Relaxed point defects in BeSiN2 (Pna21)

Each is one defect in a periodic cell, named by the atoms that it adds and removes. Nearby atoms may have rearranged, and its site needn't be the most stable one. Unless it was free, the lattice is the bulk crystal's, which may come from another functional.

One interstitial N atom (Be32N65Si32, charge +1), loosely relaxed in r2SCAN+rVV10:
129
Lattice="0 5.734 -9.3355 0 -5.734 -9.3355 -9.9306 5.734 0" pbc="T T T"
N -2.047 2.141 -16.897
N -4.562 3.578 -16.914
N -7.04 5.036 -16.938
N -9.492 6.485 -16.913
Be -0.419 -0.719 -16.336
Si -2.894 0.726 -16.331
Si -5.377 2.158 -16.331
Be -7.853 3.577 -16.338
N -0.41 -0.717 -14.573
N -2.867 0.71 -14.585
N -5.355 2.171 -14.582
N -0.38 2.173 -14.589
N -7.86 3.609 -14.563
N -2.892 3.605 -14.562
N -5.371 5.01 -14.559
N -7.832 6.433 -14.567
Si -2.044 -0.701 -13.993
Be -4.535 0.721 -14.009
Be -7.031 2.158 -14.011
Be -2.067 2.154 -13.996
Si -9.51 3.593 -14.02
Si -4.53 3.59 -14.007
Si -7.005 5.017 -13.993
Be -9.52 6.459 -13.983
N -9.557 3.576 -12.282
N -4.568 3.573 -12.261
N -7.046 5.052 -12.26
N -2.079 -0.692 -12.248
N -4.532 0.721 -12.249
N -7.035 2.128 -12.202
N -2.059 2.14 -12.224
N -2.086 5.029 -12.243
N -9.506 6.475 -12.226
N -4.539 6.461 -12.2
N -7.02 7.875 -12.224
N -9.533 9.305 -12.249
Si -0.43 -3.578 -11.684
Be -5.366 -0.715 -11.654
Be -0.419 -0.705 -11.669
Si -7.899 0.673 -11.734
Si -2.898 0.722 -11.664
Si -5.362 2.14 -11.72
Si -0.423 2.154 -11.659
Be -7.907 3.648 -11.748
Be -5.373 5.011 -11.65
Si -7.869 6.463 -11.658
Be -2.885 -2.142 -11.647
Be -2.896 3.587 -11.648
N -7.894 0.665 -9.995
N -5.284 2.122 -9.977
N -7.978 3.721 -10.048
N -0.401 -3.56 -9.932
N -2.902 -2.128 -9.885
N -5.386 -0.726 -9.887
N -0.447 -0.706 -9.897
N -2.885 0.708 -9.915
Be -7.226 2.177 -9.877
N -0.396 2.175 -9.915
N -2.921 3.603 -9.875
N -5.396 4.981 -9.876
N -0.428 5.003 -9.896
N -2.878 6.436 -9.907
N -7.835 6.454 -9.911
N -5.36 7.902 -9.907
N -7.868 9.34 -9.896
Si -7.029 -0.709 -9.357
Be -9.537 0.719 -9.358
Si -9.549 3.613 -9.366
Be -2.075 -3.584 -9.331
Si -4.541 -2.148 -9.327
Si -2.073 -0.704 -9.33
Be -4.539 0.708 -9.333
Be -2.076 2.159 -9.327
Si -4.567 3.566 -9.295
Si -7.036 5.017 -9.337
Si -2.065 5.014 -9.328
Be -9.518 6.468 -9.333
Be -4.553 6.451 -9.323
Be -7.033 7.89 -9.331
Si -9.508 9.325 -9.337
N -6.756 2.602 -8.488
N -2.074 -0.701 -7.581
N -2.052 2.138 -7.554
N -9.506 3.57 -7.604
N -2.071 5.044 -7.58
N -7.07 5.055 -7.576
N -9.505 6.478 -7.561
N -4.537 6.472 -7.552
N -7.017 7.884 -7.56
N -9.526 9.314 -7.586
N -4.523 0.749 -7.531
N -4.512 3.578 -7.534
N -6.913 2.071 -7.322
Si -0.413 -3.575 -6.998
Be -2.884 -2.145 -6.993
Be -5.357 -0.714 -6.985
Be -0.413 -0.701 -6.999
Si -2.872 0.712 -6.986
Si -0.416 2.161 -7.005
Be -2.856 3.606 -6.976
Be -5.358 5.023 -6.982
Si -7.869 6.486 -6.996
Si -7.911 0.618 -6.949
Be -7.953 3.768 -6.914
Si -5.211 2.173 -6.843
N -0.388 2.172 -5.261
N -0.414 -0.734 -5.232
N -2.858 0.702 -5.24
N -7.865 3.612 -5.229
N -2.878 3.612 -5.206
N -5.37 4.997 -5.222
N -7.833 6.445 -5.248
N -5.295 2.168 -5.145
Si -2.05 -0.717 -4.654
Be -2.06 2.154 -4.653
Si -9.51 3.589 -4.652
Si -7.005 5.027 -4.671
Be -9.527 6.458 -4.678
Be -4.518 0.707 -4.609
Be -7.017 2.152 -4.634
Si -4.502 3.613 -4.609
N -2.068 2.135 -2.889
N -4.557 3.582 -2.878
N -7.044 5.016 -2.935
N -9.531 6.468 -2.923
Be -0.424 -0.72 -2.327
Si -2.898 0.715 -2.317
Si -5.38 2.152 -2.315
Be -7.857 3.577 -2.327

One interstitial N atom (Be32N65Si32, charge +3), loosely relaxed in r2SCAN+rVV10:
129
Lattice="0 5.734 -9.3355 0 -5.734 -9.3355 -9.9306 5.734 0" pbc="T T T"
N -2.051 2.143 -16.904
N -4.558 3.552 -16.919
N -7.043 5.001 -16.925
N -9.515 6.45 -16.889
Be -0.415 -0.728 -16.328
Si -2.855 0.735 -16.328
Si -5.354 2.145 -16.318
Be -7.885 3.625 -16.32
N -0.421 -0.744 -14.568
N -2.869 0.696 -14.584
N -5.355 2.156 -14.58
N -0.395 2.162 -14.586
N -7.869 3.585 -14.562
N -2.898 3.595 -14.562
N -5.382 4.99 -14.556
N -7.84 6.411 -14.577
Si -2.052 -0.72 -13.986
Be -4.518 0.751 -13.964
Be -2.075 2.148 -13.988
Be -7.01 2.157 -13.98
Si -9.517 3.578 -13.998
Si -4.53 3.578 -14.001
Si -7.014 4.996 -13.998
Be -9.541 6.442 -14.005
N -9.535 3.562 -12.254
N -4.573 3.562 -12.255
N -9.541 6.473 -12.255
N -7.014 7.884 -12.256
N -2.086 -0.707 -12.245
N -4.541 0.726 -12.227
N -7.027 2.123 -12.234
N -2.074 2.133 -12.228
N -7.062 5.038 -12.228
N -2.088 5.026 -12.248
N -4.537 6.464 -12.234
N -9.542 9.299 -12.24
Si -7.909 6.504 -11.755
Si -0.423 -3.591 -11.661
Be -2.878 -2.155 -11.651
Be -5.366 -0.723 -11.655
Be -0.418 -0.725 -11.669
Si -7.878 0.709 -11.662
Si -2.902 0.711 -11.658
Si -5.384 2.138 -11.672
Si -0.444 2.152 -11.664
Be -7.889 3.542 -11.734
Be -2.889 3.579 -11.671
Be -5.326 5.021 -11.74
N -7.87 6.477 -10.003
N -0.387 -3.577 -9.912
N -2.897 -2.14 -9.89
N -5.38 -0.744 -9.896
N -0.41 -0.738 -9.885
N -7.839 0.689 -9.919
N -2.875 0.694 -9.912
N -5.368 2.156 -9.922
N -0.404 2.162 -9.918
N -7.873 3.574 -9.903
N -2.905 3.598 -9.89
N -5.359 5.003 -9.911
N -0.419 4.998 -9.891
N -2.876 6.431 -9.913
N -5.359 7.887 -9.916
N -7.869 9.327 -9.904
Si -7.034 5.032 -9.789
Si -4.537 3.561 -9.37
Be -9.546 6.459 -9.369
Be -7.025 7.903 -9.382
Be -2.067 -3.586 -9.34
Si -4.534 -2.157 -9.334
Si -7.018 -0.732 -9.347
Si -2.057 -0.724 -9.331
Be -9.518 0.706 -9.334
Be -4.543 0.698 -9.341
Be -7.026 2.108 -9.35
Be -2.077 2.141 -9.342
Si -9.519 3.573 -9.332
Si -2.055 5.014 -9.336
Be -4.527 6.463 -9.338
Si -9.51 9.315 -9.343
N -7.143 5.22 -7.85
N -2.07 -0.707 -7.58
N -4.534 0.708 -7.565
N -7.026 2.056 -7.563
N -2.087 2.135 -7.564
N -9.499 3.545 -7.569
N -4.587 3.547 -7.606
N -2.086 5.026 -7.58
N -9.536 6.482 -7.576
N -6.996 7.866 -7.59
N -9.532 9.292 -7.584
N -4.518 6.443 -7.54
N -6.666 4.411 -7.149
Si -0.433 -3.605 -6.992
Be -2.884 -2.146 -6.991
Be -5.365 -0.746 -6.993
Be -0.424 -0.735 -6.977
Si -7.892 0.639 -6.985
Si -2.9 0.698 -6.991
Si -5.376 2.088 -6.988
Si -0.468 2.174 -6.998
Be -2.804 3.579 -6.967
Si -8.006 6.699 -6.92
Be -8.017 3.23 -6.838
Be -4.928 5.01 -6.817
N -5.358 2.161 -5.256
N -0.39 2.154 -5.257
N -7.825 6.412 -5.265
N -0.423 -0.735 -5.224
N -2.877 0.697 -5.247
N -7.883 3.576 -5.191
N -2.898 3.596 -5.229
N -5.351 4.991 -5.185
Si -2.066 -0.721 -4.657
Be -4.54 0.701 -4.662
Be -7.011 2.119 -4.653
Be -2.066 2.132 -4.651
Si -4.515 3.539 -4.626
Si -9.545 3.582 -4.636
Si -7.016 5.002 -4.638
Be -9.557 6.437 -4.636
N -2.056 2.129 -2.892
N -4.56 3.557 -2.901
N -7.052 5.031 -2.917
N -9.511 6.462 -2.894
Be -0.419 -0.72 -2.32
Si -2.895 0.713 -2.328
Si -5.381 2.142 -2.328
Be -7.865 3.588 -2.331

One interstitial N atom (Be32N65Si32, charge -1), loosely relaxed in r2SCAN+rVV10:
129
Lattice="0 5.734 -9.3355 0 -5.734 -9.3355 -9.9306 5.734 0" pbc="T T T"
N -2.022 2.118 -16.869
N -4.561 3.56 -16.912
N -7.042 5.018 -16.925
N -9.512 6.374 -16.91
Be -0.407 -0.754 -16.348
Si -2.915 0.714 -16.333
Si -5.392 2.148 -16.337
Be -7.862 3.579 -16.348
N -0.426 -0.76 -14.567
N -2.899 0.688 -14.588
N -5.36 2.167 -14.589
N -7.869 3.597 -14.572
N -2.901 3.599 -14.56
N -5.386 4.999 -14.565
N -7.841 6.431 -14.591
N -0.486 2.009 -14.443
Si -2.067 -0.721 -14.01
Be -4.55 0.716 -13.997
Be -7.039 2.142 -14.007
Si -9.507 3.574 -14.003
Si -4.54 3.585 -14.003
Si -7.027 5.015 -14.004
Be -2.097 2.122 -13.948
Be -9.524 6.409 -13.943
N -9.532 9.311 -12.358
N -2.11 -0.692 -12.271
N -9.539 3.565 -12.262
N -4.575 3.573 -12.255
N -7.051 5.029 -12.257
N -2.092 5.035 -12.263
N -4.55 0.737 -12.228
N -7.025 2.134 -12.239
N -2.083 2.14 -12.208
N -9.496 6.461 -12.222
N -4.54 6.464 -12.219
N -7.015 7.843 -12.201
Si -0.422 -3.598 -11.69
Be -2.891 -2.147 -11.663
Be -0.439 -0.685 -11.709
Si -7.872 0.725 -11.66
Si -2.914 0.727 -11.663
Si -5.39 2.155 -11.669
Si -0.407 2.184 -11.729
Be -7.848 3.579 -11.682
Be -2.897 3.589 -11.665
Be -5.383 5.015 -11.658
Si -7.869 6.439 -11.651
Be -5.373 -0.714 -11.648
N -0.387 -3.565 -9.954
N -0.475 -0.659 -10.017
N -0.4 2.191 -9.959
N -2.896 -2.133 -9.89
N -5.379 -0.738 -9.885
N -7.845 0.701 -9.912
N -2.901 0.714 -9.923
N -5.363 2.171 -9.924
N -7.867 3.587 -9.933
N -2.914 3.614 -9.897
N -5.401 5.001 -9.883
N -0.424 5.007 -9.923
N -7.847 6.421 -9.904
N -2.873 6.444 -9.915
N -5.354 7.902 -9.909
N -7.87 9.333 -9.909
Si -9.545 3.661 -9.475
Be -2.072 2.16 -9.354
Be -9.539 6.476 -9.361
Si -9.512 9.327 -9.361
Be -2.032 -3.571 -9.316
Si -4.533 -2.152 -9.322
Si -7.026 -0.724 -9.34
Si -2.067 -0.699 -9.343
Be -9.525 0.722 -9.342
Be -4.557 0.723 -9.33
Be -7.042 2.15 -9.334
Si -4.551 3.589 -9.332
Si -7.051 4.993 -9.311
Si -2.056 5.023 -9.344
Be -4.558 6.452 -9.329
Be -7.042 7.876 -9.332
N -9.784 4.025 -7.897
N -2.166 -0.647 -7.604
N -4.55 0.738 -7.564
N -6.976 2.092 -7.573
N -2.072 2.159 -7.566
N -4.573 3.568 -7.581
N -7.056 5.008 -7.561
N -2.094 5.033 -7.592
N -4.546 6.467 -7.563
N -9.516 6.569 -7.583
N -7.028 7.855 -7.562
N -9.541 9.322 -7.607
Be -0.522 -0.53 -7.066
Be -2.867 -2.138 -6.992
Be -5.371 -0.719 -7.002
Si -7.866 0.706 -7.006
Si -2.928 0.749 -6.998
Si -5.37 2.138 -6.993
Si -0.431 2.197 -7.003
Be -2.902 3.595 -7.002
Be -5.378 5.018 -6.985
Si -7.889 6.435 -7.002
N -9.255 3.21 -6.85
Si -0.431 -3.775 -6.849
Be -7.669 3.491 -6.833
N -0.441 -0.698 -5.279
N -2.884 0.707 -5.25
N -0.399 2.169 -5.257
N -7.839 6.418 -5.251
N -5.333 2.153 -5.245
N -2.905 3.596 -5.232
N -5.362 5.012 -5.213
N -7.714 3.571 -5.095
Si -9.483 3.538 -4.928
Si -2.049 -0.716 -4.676
Be -4.543 0.715 -4.657
Be -2.075 2.148 -4.667
Si -4.539 3.582 -4.658
Be -9.52 6.434 -4.679
Be -6.996 2.129 -4.615
Si -6.993 5.024 -4.62
N -2.065 2.134 -2.903
N -4.571 3.564 -2.909
N -7.031 5.059 -2.882
N -9.501 6.465 -2.914
Be -0.396 -0.745 -2.388
Be -7.886 3.586 -2.383
Si -2.899 0.716 -2.329
Si -5.385 2.144 -2.317

One interstitial N atom (Be32N65Si32, charge -3), loosely relaxed in r2SCAN+rVV10:
129
Lattice="0 5.734 -9.3355 0 -5.734 -9.3355 -9.9306 5.734 0" pbc="T T T"
N -2.08 2.155 -16.891
N -4.594 3.601 -16.933
N -7.092 5.031 -16.904
N -9.583 6.432 -16.86
Si -5.391 2.165 -16.358
Be -0.447 -0.718 -16.305
Si -2.905 0.726 -16.339
Be -7.861 3.566 -16.328
N -2.875 0.713 -14.601
N -5.365 2.188 -14.62
N -0.41 2.17 -14.557
N -7.882 3.585 -14.551
N -2.905 3.623 -14.59
N -5.422 5.031 -14.606
N -0.444 -0.734 -14.528
N -7.907 6.37 -14.497
Be -4.55 0.687 -14.058
Si -4.551 3.626 -14.064
Be -7.039 2.147 -14
Be -2.093 2.157 -13.976
Si -9.527 3.584 -13.987
Si -7.037 4.996 -13.962
Si -2.084 -0.692 -13.94
Be -9.537 6.437 -13.928
N -4.559 0.654 -12.394
N -4.563 3.617 -12.361
N -9.567 3.57 -12.254
N -2.085 5.064 -12.267
N -4.542 6.494 -12.272
N -2.122 -0.642 -12.207
N -7.001 2.143 -12.22
N -2.07 2.156 -12.216
N -7.048 5.005 -12.232
N -9.512 6.461 -12.178
N -7.041 7.844 -12.209
N -9.556 9.302 -12.221
Si -5.296 2.132 -11.803
Be -2.91 -2.112 -11.673
Be -5.379 -0.717 -11.714
Be -5.353 5.023 -11.675
Si -0.432 -3.578 -11.649
Be -0.456 -0.701 -11.633
Si -7.846 0.741 -11.64
Si -3.019 0.821 -11.569
Si -0.436 2.139 -11.633
Be -7.883 3.577 -11.649
Be -2.901 3.594 -11.638
Si -7.856 6.407 -11.585
N -4.572 2.027 -10.345
N -8.044 3.591 -9.964
N -5.273 5.053 -9.976
N -0.433 -3.578 -9.897
N -2.909 -2.139 -9.886
N -5.385 -0.727 -9.915
N -0.438 -0.735 -9.871
N -7.848 0.706 -9.893
N -2.758 0.653 -9.857
N -0.351 2.159 -9.893
N -2.784 3.649 -9.885
N -0.382 5.018 -9.883
N -7.786 6.337 -9.863
N -2.855 6.455 -9.925
N -5.348 7.909 -9.932
N -7.851 9.334 -9.882
Be -4.447 0.713 -9.381
Si -4.501 3.518 -9.37
Be -4.55 6.441 -9.366
Be -2.09 -3.587 -9.33
Si -4.552 -2.139 -9.346
Si -7.018 -0.702 -9.318
Si -2.043 -0.745 -9.298
Be -9.53 0.711 -9.303
Be -2.035 2.17 -9.313
Si -9.572 3.596 -9.318
Si -2.026 5.045 -9.318
Be -9.45 6.412 -9.321
Be -7.027 7.804 -9.337
Si -9.488 9.32 -9.32
Si -6.836 4.653 -9.241
Be -7.338 2.204 -9.139
N -6.035 3.001 -8.876
N -2.121 -0.683 -7.557
N -4.599 0.809 -7.628
N -9.61 3.586 -7.565
N -2.046 5.075 -7.573
N -4.536 6.499 -7.574
N -7.03 7.858 -7.562
N -9.536 9.298 -7.567
N -2.039 2.146 -7.546
N -4.346 3.686 -7.488
N -7.052 4.997 -7.514
N -9.506 6.453 -7.543
N -7.321 2.097 -7.32
Si -5.53 2.345 -7.286
Si -0.448 -3.586 -6.972
Be -2.907 -2.126 -7.001
Be -0.445 -0.707 -6.974
Be -5.413 -0.638 -7.025
Si -2.969 0.77 -7.03
Si -0.416 2.134 -6.993
Be -5.315 5.008 -6.993
Si -7.857 6.426 -7.011
Si -7.97 0.653 -6.895
Be -7.944 3.582 -6.909
Be -2.831 3.627 -6.945
N -2.905 0.728 -5.273
N -5.41 2.201 -5.332
N -0.435 -0.719 -5.206
N -0.397 2.162 -5.245
N -7.91 3.624 -5.16
N -2.883 3.614 -5.176
N -5.402 5.004 -5.244
N -7.846 6.444 -5.245
Si -2.085 -0.685 -4.677
Be -4.602 0.781 -4.733
Be -7.042 2.137 -4.689
Be -2.082 2.166 -4.658
Si -4.565 3.566 -4.719
Si -7.029 5.026 -4.657
Si -9.535 3.593 -4.625
Be -9.512 6.462 -4.649
N -2.063 2.146 -2.89
N -4.588 3.563 -2.942
N -7.067 5.039 -2.904
N -9.495 6.484 -2.874
Be -0.411 -0.706 -2.313
Si -2.916 0.732 -2.337
Si -5.396 2.151 -2.346
Be -7.861 3.573 -2.318

One interstitial N atom (Be32N65Si32, charge +2, atomic moments summing to 0.8 μB), loosely relaxed in r2SCAN+rVV10:
129
Lattice="0 5.734 -9.3355 0 -5.734 -9.3355 -9.9306 5.734 0" pbc="T T T"
N -2.053 2.134 -16.902
N -4.556 3.549 -16.919
N -7.044 4.998 -16.928
N -9.512 6.451 -16.893
Be -0.415 -0.726 -16.33
Si -2.868 0.726 -16.328
Si -5.362 2.144 -16.319
Be -7.87 3.618 -16.33
N -0.419 -0.745 -14.567
N -2.868 0.695 -14.583
N -5.355 2.153 -14.579
N -0.398 2.158 -14.589
N -7.864 3.583 -14.564
N -2.898 3.592 -14.563
N -5.381 4.988 -14.56
N -7.839 6.411 -14.584
Si -2.05 -0.723 -13.989
Be -4.523 0.734 -13.962
Be -7.014 2.148 -13.985
Be -2.074 2.143 -13.99
Si -9.509 3.577 -14.002
Si -4.532 3.575 -14
Si -7.017 4.998 -14.004
Be -9.535 6.44 -14.007
N -9.532 3.56 -12.256
N -4.572 3.563 -12.253
N -2.086 5.027 -12.251
N -9.533 6.472 -12.258
N -7.016 7.879 -12.254
N -2.084 -0.708 -12.246
N -4.541 0.73 -12.218
N -7.025 2.123 -12.234
N -2.072 2.13 -12.228
N -7.057 5.033 -12.249
N -4.539 6.459 -12.229
N -9.542 9.299 -12.241
Si -0.42 -3.591 -11.666
Be -2.881 -2.156 -11.653
Be -5.367 -0.725 -11.658
Be -0.413 -0.726 -11.671
Si -7.87 0.706 -11.669
Si -2.901 0.709 -11.658
Si -5.385 2.144 -11.664
Si -0.44 2.149 -11.669
Be -7.878 3.554 -11.713
Be -2.891 3.581 -11.668
Be -5.343 5.015 -11.713
Si -7.897 6.485 -11.748
N -7.874 6.487 -10.01
N -0.387 -3.576 -9.917
N -2.895 -2.144 -9.892
N -5.381 -0.745 -9.893
N -0.411 -0.74 -9.887
N -7.838 0.693 -9.923
N -2.874 0.694 -9.912
N -5.363 2.161 -9.913
N -0.404 2.165 -9.923
N -7.868 3.583 -9.908
N -2.9 3.599 -9.897
N -5.374 4.997 -9.902
N -0.419 5 -9.896
N -2.88 6.432 -9.914
N -5.36 7.887 -9.913
N -7.87 9.332 -9.907
Si -7.049 5.051 -9.672
Si -4.53 3.568 -9.351
Be -9.546 6.463 -9.367
Be -7.03 7.907 -9.374
Be -2.066 -3.59 -9.338
Si -4.533 -2.159 -9.333
Si -7.021 -0.728 -9.346
Si -2.057 -0.726 -9.331
Be -9.517 0.707 -9.336
Be -4.544 0.701 -9.333
Be -7.026 2.117 -9.342
Be -2.075 2.143 -9.338
Si -9.51 3.574 -9.334
Si -2.056 5.015 -9.335
Be -4.539 6.452 -9.334
Si -9.51 9.317 -9.342
N -7.209 5.295 -7.861
N -2.072 -0.711 -7.582
N -4.537 0.71 -7.56
N -7.024 2.052 -7.559
N -2.076 2.129 -7.563
N -9.498 3.544 -7.571
N -4.531 3.534 -7.592
N -2.084 5.026 -7.582
N -9.549 6.491 -7.576
N -7.004 7.9 -7.579
N -9.537 9.3 -7.589
N -4.532 6.434 -7.537
N -6.715 4.454 -7.15
Si -0.429 -3.604 -6.995
Be -2.886 -2.152 -6.994
Be -5.366 -0.742 -6.996
Be -0.419 -0.732 -6.981
Si -7.884 0.643 -6.992
Si -2.898 0.698 -6.994
Si -5.372 2.107 -6.988
Si -0.457 2.176 -6.997
Be -2.837 3.567 -6.983
Si -7.99 6.67 -6.959
Be -7.987 3.246 -6.848
Be -4.986 4.977 -6.827
N -5.355 2.16 -5.251
N -0.391 2.157 -5.254
N -7.823 6.409 -5.282
N -0.418 -0.738 -5.225
N -2.874 0.694 -5.249
N -7.886 3.562 -5.183
N -2.889 3.591 -5.225
N -5.331 4.992 -5.17
Si -2.062 -0.724 -4.66
Be -4.542 0.701 -4.66
Be -7.012 2.119 -4.652
Be -2.065 2.134 -4.652
Si -7.009 4.997 -4.662
Si -4.509 3.542 -4.626
Si -9.541 3.575 -4.639
Be -9.542 6.439 -4.649
N -2.057 2.126 -2.889
N -4.56 3.552 -2.897
N -7.049 5.028 -2.93
N -9.505 6.462 -2.899
Be -0.416 -0.719 -2.324
Si -2.898 0.71 -2.328
Si -5.384 2.136 -2.326
Be -7.862 3.589 -2.336

One interstitial N atom (Be32N65Si32, charge -2, atomic moments summing to 0.7 μB), loosely relaxed in r2SCAN+rVV10:
129
Lattice="0 5.734 -9.3355 0 -5.734 -9.3355 -9.9306 5.734 0" pbc="T T T"
N -2.082 2.154 -16.892
N -4.592 3.597 -16.93
N -7.088 5.037 -16.9
N -9.577 6.437 -16.866
Be -0.438 -0.72 -16.318
Si -2.904 0.726 -16.339
Si -5.389 2.165 -16.348
Be -7.86 3.568 -16.327
N -2.866 0.704 -14.595
N -5.355 2.182 -14.605
N -0.4 2.17 -14.563
N -7.872 3.581 -14.552
N -2.899 3.619 -14.586
N -5.41 5.022 -14.591
N -0.427 -0.74 -14.546
N -7.896 6.373 -14.499
Si -2.064 -0.714 -13.982
Be -4.539 0.701 -14.034
Be -7.032 2.144 -14
Be -2.077 2.158 -13.991
Si -9.517 3.576 -13.997
Si -4.542 3.618 -14.048
Si -7.03 4.993 -13.964
Be -9.529 6.438 -13.941
N -4.518 0.69 -12.33
N -9.552 3.562 -12.259
N -4.547 3.606 -12.333
N -2.083 5.054 -12.263
N -4.539 6.489 -12.265
N -2.082 -0.693 -12.244
N -6.993 2.138 -12.217
N -2.057 2.14 -12.223
N -7.04 5.004 -12.23
N -9.505 6.459 -12.187
N -7.035 7.85 -12.211
N -9.547 9.305 -12.224
Si -5.303 2.147 -11.769
Si -0.428 -3.582 -11.654
Be -2.905 -2.141 -11.678
Be -5.369 -0.715 -11.691
Si -2.914 0.727 -11.66
Be -7.88 3.574 -11.652
Be -5.348 5.025 -11.67
Be -0.423 -0.717 -11.648
Si -7.846 0.74 -11.635
Si -0.42 2.143 -11.641
Be -2.892 3.599 -11.645
Si -7.851 6.415 -11.606
N -4.8 2.078 -10.198
N -8.044 3.609 -9.955
N -5.299 5.059 -9.955
N -0.435 -3.572 -9.903
N -2.914 -2.129 -9.895
N -5.391 -0.727 -9.906
N -0.455 -0.721 -9.886
N -7.86 0.708 -9.888
N -2.81 0.68 -9.925
N -0.363 2.162 -9.901
N -2.822 3.645 -9.886
N -0.392 5.014 -9.888
N -7.793 6.347 -9.874
N -2.861 6.452 -9.923
N -5.352 7.911 -9.929
N -7.855 9.335 -9.88
Be -4.479 0.705 -9.373
Be -4.552 6.457 -9.358
Be -2.092 -3.582 -9.332
Si -4.555 -2.14 -9.342
Si -7.025 -0.7 -9.313
Si -2.067 -0.717 -9.322
Be -9.54 0.711 -9.306
Be -2.054 2.172 -9.332
Si -9.588 3.608 -9.321
Si -4.51 3.586 -9.308
Si -6.902 4.764 -9.284
Si -2.032 5.041 -9.323
Be -9.469 6.422 -9.325
Be -7.027 7.823 -9.334
Si -9.493 9.321 -9.322
Be -7.386 2.199 -9.128
N -6.043 2.921 -8.876
N -2.127 -0.673 -7.579
N -4.588 0.79 -7.616
N -2.046 2.143 -7.559
N -9.61 3.59 -7.57
N -2.053 5.068 -7.577
N -9.503 6.453 -7.551
N -4.537 6.498 -7.568
N -7.027 7.857 -7.561
N -9.535 9.297 -7.572
N -4.375 3.686 -7.481
N -7.044 4.991 -7.536
N -7.311 2.115 -7.309
Si -5.508 2.298 -7.241
Si -0.447 -3.584 -6.978
Be -2.907 -2.125 -7.006
Be -5.407 -0.656 -7.014
Be -0.447 -0.704 -6.985
Si -2.961 0.766 -7.02
Si -0.418 2.134 -7
Be -2.839 3.621 -6.951
Be -5.326 5.022 -6.98
Si -7.855 6.425 -7.011
Si -7.966 0.661 -6.896
Be -7.947 3.592 -6.909
N -2.898 0.721 -5.267
N -5.399 2.195 -5.327
N -0.394 2.158 -5.251
N -0.431 -0.72 -5.214
N -7.901 3.63 -5.162
N -2.882 3.602 -5.192
N -5.393 5.014 -5.224
N -7.839 6.441 -5.249
Si -2.075 -0.692 -4.675
Be -4.592 0.771 -4.722
Be -7.039 2.138 -4.688
Be -2.076 2.157 -4.661
Si -4.559 3.568 -4.714
Be -9.509 6.459 -4.655
Si -9.528 3.596 -4.631
Si -7.024 5.029 -4.647
N -2.059 2.137 -2.894
N -4.579 3.565 -2.941
N -7.052 5.045 -2.895
N -9.491 6.481 -2.878
Be -0.407 -0.707 -2.317
Si -2.912 0.726 -2.335
Si -5.39 2.153 -2.343
Be -7.854 3.579 -2.316
